Relaxed structures from a DFT study of SiHI2 adsorbed on Si-terminated MnP-type RhSi(011) (axes b < a < c)

They can include metastable forms and reference structures, such as a clean host or a free molecule. Learned potentials proposed many of the starting structures, and made any amorphous part.

A slab (HI2Rh48Si49), relaxed in rev-vdW-DF2 with the first 48 atoms held:
100
Lattice="13.2151 0 0 -5.5688 11.9845 0 0 0 22.5" pbc="T T F"
Si 12.645 1.027 6
Si 5.431 1.414 6
Si 7.949 4.023 6
Si 0.735 4.41 6
Si 3.253 7.019 6
Si 9.255 7.406 6
Si -1.443 10.016 6
Si 4.559 10.403 6
Rh 10.353 0.718 6.726
Rh 1.421 2.201 6.726
Rh 5.657 3.714 6.726
Rh 9.94 5.197 6.726
Rh 0.961 6.71 6.726
Rh 5.244 8.194 6.726
Rh -3.735 9.707 6.726
Rh 0.548 11.19 6.726
Rh 3.475 0.243 6.992
Rh 7.711 1.756 6.992
Rh -1.221 3.239 6.992
Rh 3.015 4.752 6.992
Rh 7.298 6.235 6.992
Rh -1.681 7.748 6.992
Rh 2.602 9.231 6.992
Rh 6.838 10.744 6.992
Si 3.701 2.543 7.718
Si 9.702 2.93 7.718
Si -0.995 5.539 7.718
Si 5.006 5.926 7.718
Si 7.524 8.535 7.718
Si 0.31 8.922 7.718
Si 2.828 11.531 7.718
Si -4.386 11.918 7.718
Si 0.161 2.173 8.795
Si 6.162 2.559 8.795
Si 8.68 5.169 8.795
Si 1.466 5.556 8.795
Si 3.984 8.165 8.795
Si -3.23 8.552 8.795
Si -0.712 11.161 8.795
Si 5.289 11.548 8.795
Rh 6.848 0.35 9.521
Rh 11.084 1.863 9.521
Rh 2.152 3.346 9.521
Rh 6.388 4.859 9.521
Rh -2.544 6.343 9.521
Rh 1.692 7.856 9.521
Rh 5.975 9.339 9.521
Rh -3.004 10.852 9.521
Rh 4.223 1.397 9.736
Rh 8.442 2.915 9.733
Rh -0.471 4.395 9.736
Rh 3.745 5.909 9.726
Rh 8.036 7.392 9.74
Rh -0.954 8.908 9.721
Rh 7.571 11.908 9.735
Rh 3.343 10.381 9.771
Si 9.124 0.718 10.488
Si 1.933 1.082 10.487
Si 4.435 3.705 10.481
Si 10.448 4.081 10.488
Si -0.274 6.707 10.473
Si 5.717 7.082 10.534
Si 8.257 9.699 10.486
Si 1.033 10.081 10.461
Si 2.305 6.784 11.622
Si 4.791 9.476 11.621
Si 5.628 0.473 11.656
Si 11.725 0.812 11.668
Si 0.934 3.458 11.66
Si 7.021 3.802 11.652
Si 9.429 6.46 11.66
Si -2.359 9.793 11.658
Rh -1.686 7.569 12.249
Rh 3.342 0.172 12.274
Rh 7.718 1.595 12.283
Rh -1.371 3.179 12.278
Rh 3.036 4.598 12.261
Rh 7.119 6.181 12.283
Rh 2.504 9.114 12.342
Rh 6.858 10.585 12.285
Rh 0.739 1.175 12.516
Rh 5.023 2.644 12.505
Rh 9.237 4.175 12.51
Rh 0.327 5.636 12.469
Rh 8.859 8.645 12.506
Rh -0.117 10.135 12.505
Rh 4.146 11.632 12.502
Rh 4.537 7.197 12.727
Si 9.948 1.963 13.039
Si -4.12 10.948 13.049
Si 2.728 2.357 13.052
Si 5.271 4.927 13.057
Si -1.984 5.358 13.053
Si 0.499 7.923 13.143
Si 6.597 8.36 13.068
Si 1.822 11.369 13.054
Si 3.288 8.45 14.402
H 4.078 7.069 14.575
I 1.203 7.656 15.826
I 4.45 10.078 15.893

A slab (HI2Rh48Si49), relaxed in rev-vdW-DF2 with the first 48 atoms held:
100
Lattice="13.2151 0 0 -5.5688 11.9845 0 0 0 22.5" pbc="T T F"
Si 12.645 1.027 6
Si 5.431 1.414 6
Si 7.949 4.023 6
Si 0.735 4.41 6
Si 3.253 7.019 6
Si 9.255 7.406 6
Si -1.443 10.016 6
Si 4.559 10.403 6
Rh 10.353 0.718 6.726
Rh 1.421 2.201 6.726
Rh 5.657 3.714 6.726
Rh 9.94 5.197 6.726
Rh 0.961 6.71 6.726
Rh 5.244 8.194 6.726
Rh -3.735 9.707 6.726
Rh 0.548 11.19 6.726
Rh 3.475 0.243 6.992
Rh 7.711 1.756 6.992
Rh -1.221 3.239 6.992
Rh 3.015 4.752 6.992
Rh 7.298 6.235 6.992
Rh -1.681 7.748 6.992
Rh 2.602 9.231 6.992
Rh 6.838 10.744 6.992
Si 3.701 2.543 7.718
Si 9.702 2.93 7.718
Si -0.995 5.539 7.718
Si 5.006 5.926 7.718
Si 7.524 8.535 7.718
Si 0.31 8.922 7.718
Si 2.828 11.531 7.718
Si -4.386 11.918 7.718
Si 0.161 2.173 8.795
Si 6.162 2.559 8.795
Si 8.68 5.169 8.795
Si 1.466 5.556 8.795
Si 3.984 8.165 8.795
Si -3.23 8.552 8.795
Si -0.712 11.161 8.795
Si 5.289 11.548 8.795
Rh 6.848 0.35 9.521
Rh 11.084 1.863 9.521
Rh 2.152 3.346 9.521
Rh 6.388 4.859 9.521
Rh -2.544 6.343 9.521
Rh 1.692 7.856 9.521
Rh 5.975 9.339 9.521
Rh -3.004 10.852 9.521
Rh 4.224 1.396 9.732
Rh 8.434 2.923 9.732
Rh -0.471 4.392 9.734
Rh 8.052 7.391 9.717
Rh -0.955 8.907 9.725
Rh 7.569 11.904 9.743
Rh 3.763 5.938 9.77
Rh 3.337 10.379 9.751
Si 5.777 7.083 10.445
Si 9.119 0.718 10.472
Si 1.934 1.082 10.486
Si 4.42 3.711 10.51
Si 10.444 4.079 10.478
Si -0.283 6.704 10.473
Si 8.254 9.695 10.493
Si 1.031 10.08 10.464
Si 2.262 6.735 11.624
Si 4.765 9.453 11.615
Si 5.613 0.441 11.665
Si 11.709 0.784 11.67
Si 0.931 3.438 11.667
Si 6.946 3.803 11.7
Si 9.415 6.45 11.661
Si -2.376 9.77 11.669
Rh 7.103 6.171 12.206
Rh 3.319 0.149 12.264
Rh 7.7 1.573 12.257
Rh -1.391 3.16 12.258
Rh 3.007 4.544 12.295
Rh -1.697 7.551 12.259
Rh 2.491 9.093 12.315
Rh 6.822 10.546 12.293
Rh 0.716 1.151 12.5
Rh 5.007 2.611 12.482
Rh 9.207 4.156 12.483
Rh 0.298 5.611 12.463
Rh 8.831 8.627 12.509
Rh -0.129 10.11 12.507
Rh 4.132 11.614 12.479
Rh 4.471 7.095 12.571
Si 9.927 1.944 13.024
Si -2.013 5.331 13.046
Si 6.526 8.297 13.047
Si -4.151 10.927 13.046
Si 1.83 11.331 13.045
Si 2.711 2.333 13.078
Si 0.505 7.899 13.158
Si 5.228 4.919 13.304
Si 3.434 8.268 14.283
H 4.057 9.095 15.37
I 5.733 4.484 15.719
I 1.46 7.281 15.721

A slab (HI2Rh48Si49), relaxed in rev-vdW-DF2 with the first 48 atoms held:
100
Lattice="13.2151 0 0 -5.5688 11.9845 0 0 0 22.5" pbc="T T F"
Si 12.645 1.027 6
Si 5.431 1.414 6
Si 7.949 4.023 6
Si 0.735 4.41 6
Si 3.253 7.019 6
Si 9.255 7.406 6
Si -1.443 10.016 6
Si 4.559 10.403 6
Rh 10.353 0.718 6.726
Rh 1.421 2.201 6.726
Rh 5.657 3.714 6.726
Rh 9.94 5.197 6.726
Rh 0.961 6.71 6.726
Rh 5.244 8.194 6.726
Rh -3.735 9.707 6.726
Rh 0.548 11.19 6.726
Rh 3.475 0.243 6.992
Rh 7.711 1.756 6.992
Rh -1.221 3.239 6.992
Rh 3.015 4.752 6.992
Rh 7.298 6.235 6.992
Rh -1.681 7.748 6.992
Rh 2.602 9.231 6.992
Rh 6.838 10.744 6.992
Si 3.701 2.543 7.718
Si 9.702 2.93 7.718
Si -0.995 5.539 7.718
Si 5.006 5.926 7.718
Si 7.524 8.535 7.718
Si 0.31 8.922 7.718
Si 2.828 11.531 7.718
Si -4.386 11.918 7.718
Si 0.161 2.173 8.795
Si 6.162 2.559 8.795
Si 8.68 5.169 8.795
Si 1.466 5.556 8.795
Si 3.984 8.165 8.795
Si -3.23 8.552 8.795
Si -0.712 11.161 8.795
Si 5.289 11.548 8.795
Rh 6.848 0.35 9.521
Rh 11.084 1.863 9.521
Rh 2.152 3.346 9.521
Rh 6.388 4.859 9.521
Rh -2.544 6.343 9.521
Rh 1.692 7.856 9.521
Rh 5.975 9.339 9.521
Rh -3.004 10.852 9.521
Rh 4.226 1.394 9.721
Rh 8.438 2.915 9.723
Rh 3.745 5.915 9.725
Rh 8.046 7.392 9.736
Rh -0.956 8.91 9.733
Rh 3.353 10.383 9.732
Rh -0.48 4.387 9.751
Rh 7.589 11.932 9.779
Si 9.112 0.71 10.469
Si 1.947 1.104 10.466
Si 4.422 3.706 10.477
Si 10.425 4.092 10.457
Si -0.27 6.705 10.472
Si 5.755 7.071 10.483
Si 8.245 9.695 10.51
Si 1.057 10.068 10.477
Si 11.663 0.751 11.626
Si 5.589 0.444 11.657
Si 0.982 3.431 11.653
Si 7.014 3.78 11.671
Si 9.439 6.449 11.668
Si 2.323 6.772 11.665
Si 4.754 9.43 11.662
Si -2.405 9.782 11.671
Rh 3.261 0.18 12.215
Rh 7.696 1.556 12.245
Rh 3.017 4.561 12.249
Rh -1.34 3.103 12.297
Rh 7.148 6.143 12.262
Rh -1.683 7.565 12.267
Rh 2.437 9.149 12.262
Rh 6.834 10.551 12.309
Rh 5.006 2.615 12.46
Rh 9.261 4.123 12.498
Rh 0.313 5.607 12.471
Rh 4.547 7.146 12.502
Rh 8.844 8.628 12.528
Rh -0.174 10.147 12.488
Rh 4.128 11.604 12.461
Rh 0.661 1.157 12.616
Si 5.228 4.922 13.047
Si -1.989 5.337 13.036
Si 0.548 7.923 13.026
Si 1.82 11.325 13.046
Si 9.892 1.912 13.141
Si 6.534 8.317 13.063
Si -4.154 10.937 13.114
Si 2.754 2.326 13.284
Si -0.457 2.32 14.303
H 0.054 3.212 15.39
I 10.768 1.284 15.713
I 3.119 2.327 15.783

A slab (HI2Rh48Si49), relaxed in rev-vdW-DF2 with the first 48 atoms held:
100
Lattice="13.2151 0 0 -5.5688 11.9845 0 0 0 22.5" pbc="T T F"
Si 12.645 1.027 6
Si 5.431 1.414 6
Si 7.949 4.023 6
Si 0.735 4.41 6
Si 3.253 7.019 6
Si 9.255 7.406 6
Si -1.443 10.016 6
Si 4.559 10.403 6
Rh 10.353 0.718 6.726
Rh 1.421 2.201 6.726
Rh 5.657 3.714 6.726
Rh 9.94 5.197 6.726
Rh 0.961 6.71 6.726
Rh 5.244 8.194 6.726
Rh -3.735 9.707 6.726
Rh 0.548 11.19 6.726
Rh 3.475 0.243 6.992
Rh 7.711 1.756 6.992
Rh -1.221 3.239 6.992
Rh 3.015 4.752 6.992
Rh 7.298 6.235 6.992
Rh -1.681 7.748 6.992
Rh 2.602 9.231 6.992
Rh 6.838 10.744 6.992
Si 3.701 2.543 7.718
Si 9.702 2.93 7.718
Si -0.995 5.539 7.718
Si 5.006 5.926 7.718
Si 7.524 8.535 7.718
Si 0.31 8.922 7.718
Si 2.828 11.531 7.718
Si -4.386 11.918 7.718
Si 0.161 2.173 8.795
Si 6.162 2.559 8.795
Si 8.68 5.169 8.795
Si 1.466 5.556 8.795
Si 3.984 8.165 8.795
Si -3.23 8.552 8.795
Si -0.712 11.161 8.795
Si 5.289 11.548 8.795
Rh 6.848 0.35 9.521
Rh 11.084 1.863 9.521
Rh 2.152 3.346 9.521
Rh 6.388 4.859 9.521
Rh -2.544 6.343 9.521
Rh 1.692 7.856 9.521
Rh 5.975 9.339 9.521
Rh -3.004 10.852 9.521
Rh 4.224 1.397 9.739
Rh -0.473 4.39 9.733
Rh 3.749 5.915 9.732
Rh 8.043 7.386 9.729
Rh -0.947 8.915 9.746
Rh 3.349 10.383 9.73
Rh 7.571 11.901 9.731
Rh 8.451 2.926 9.799
Si 9.143 0.697 10.478
Si 1.927 1.082 10.487
Si 4.419 3.705 10.476
Si 10.461 4.087 10.499
Si -0.265 6.698 10.48
Si 5.751 7.079 10.492
Si 8.253 9.693 10.482
Si 1.065 10.066 10.479
Si 5.609 0.437 11.644
Si 11.716 0.782 11.633
Si 6.965 3.821 11.583
Si 0.923 3.448 11.66
Si 9.439 6.445 11.655
Si 2.326 6.769 11.664
Si 4.749 9.44 11.661
Si -2.386 9.777 11.669
Rh 3.315 0.169 12.275
Rh -1.388 3.161 12.265
Rh 3.029 4.552 12.266
Rh 7.146 6.157 12.259
Rh -1.688 7.552 12.28
Rh 2.45 9.14 12.263
Rh 6.833 10.566 12.268
Rh 7.654 1.585 12.36
Rh 0.714 1.165 12.512
Rh 5.04 2.631 12.493
Rh 0.327 5.624 12.495
Rh 4.545 7.145 12.518
Rh 8.835 8.625 12.497
Rh -0.152 10.142 12.498
Rh 4.128 11.632 12.493
Rh 9.173 4.105 12.614
Si -1.97 5.319 13.042
Si 0.55 7.925 13.033
Si -4.152 10.932 13.046
Si 2.717 2.343 13.059
Si 5.233 4.951 13.129
Si 6.536 8.327 13.058
Si 1.846 11.29 13.068
Si 10.089 1.868 13.188
H 8.583 4.358 14.236
Si 7.746 2.888 14.267
I 5.955 4.026 15.823
I 9.412 1.817 16.023

A slab (HI2Rh48Si49), relaxed in rev-vdW-DF2 with the first 48 atoms held:
100
Lattice="13.2151 0 0 -5.5688 11.9845 0 0 0 22.5" pbc="T T F"
Si 12.645 1.027 6
Si 5.431 1.414 6
Si 7.949 4.023 6
Si 0.735 4.41 6
Si 3.253 7.019 6
Si 9.255 7.406 6
Si -1.443 10.016 6
Si 4.559 10.403 6
Rh 10.353 0.718 6.726
Rh 1.421 2.201 6.726
Rh 5.657 3.714 6.726
Rh 9.94 5.197 6.726
Rh 0.961 6.71 6.726
Rh 5.244 8.194 6.726
Rh -3.735 9.707 6.726
Rh 0.548 11.19 6.726
Rh 3.475 0.243 6.992
Rh 7.711 1.756 6.992
Rh -1.221 3.239 6.992
Rh 3.015 4.752 6.992
Rh 7.298 6.235 6.992
Rh -1.681 7.748 6.992
Rh 2.602 9.231 6.992
Rh 6.838 10.744 6.992
Si 3.701 2.543 7.718
Si 9.702 2.93 7.718
Si -0.995 5.539 7.718
Si 5.006 5.926 7.718
Si 7.524 8.535 7.718
Si 0.31 8.922 7.718
Si 2.828 11.531 7.718
Si -4.386 11.918 7.718
Si 0.161 2.173 8.795
Si 6.162 2.559 8.795
Si 8.68 5.169 8.795
Si 1.466 5.556 8.795
Si 3.984 8.165 8.795
Si -3.23 8.552 8.795
Si -0.712 11.161 8.795
Si 5.289 11.548 8.795
Rh 6.848 0.35 9.521
Rh 11.084 1.863 9.521
Rh 2.152 3.346 9.521
Rh 6.388 4.859 9.521
Rh -2.544 6.343 9.521
Rh 1.692 7.856 9.521
Rh 5.975 9.339 9.521
Rh -3.004 10.852 9.521
Rh 4.21 1.389 9.745
Rh 8.441 2.918 9.742
Rh -0.467 4.396 9.733
Rh 3.74 5.915 9.718
Rh 8.047 7.389 9.735
Rh 3.355 10.387 9.728
Rh 7.565 11.903 9.724
Rh -0.93 8.934 9.778
Si 9.127 0.71 10.492
Si 1.907 1.103 10.474
Si 4.419 3.709 10.477
Si 10.457 4.077 10.475
Si -0.273 6.696 10.499
Si 5.747 7.072 10.483
Si 8.238 9.7 10.477
Si 1.078 10.082 10.451
Si 5.633 0.481 11.611
Si -2.428 9.75 11.627
Si 11.712 0.776 11.666
Si 0.965 3.421 11.696
Si 6.999 3.787 11.677
Si 9.438 6.437 11.663
Si 2.3 6.779 11.661
Si 4.726 9.444 11.668
Rh -1.363 3.148 12.245
Rh 3.023 4.583 12.235
Rh 2.4 9.163 12.238
Rh 3.357 0.128 12.31
Rh 7.699 1.569 12.29
Rh 7.128 6.154 12.266
Rh -1.692 7.551 12.291
Rh 6.825 10.546 12.261
Rh 0.733 1.125 12.484
Rh 4.997 2.622 12.476
Rh 9.238 4.144 12.488
Rh 0.321 5.615 12.508
Rh 4.523 7.159 12.497
Rh 8.827 8.614 12.471
Rh 4.134 11.622 12.508
Rh -0.219 10.129 12.607
Si 9.947 1.943 13.038
Si -1.985 5.317 13.045
Si 1.834 11.323 13.045
Si 5.222 4.93 13.057
Si 0.532 7.914 13.083
Si 6.517 8.329 13.054
Si -4.185 10.91 13.149
Si 2.702 2.351 13.252
Si -1.28 11.361 14.293
H 4.932 0.199 15.369
I 2.217 2.621 15.7
I -3.204 10.292 15.731
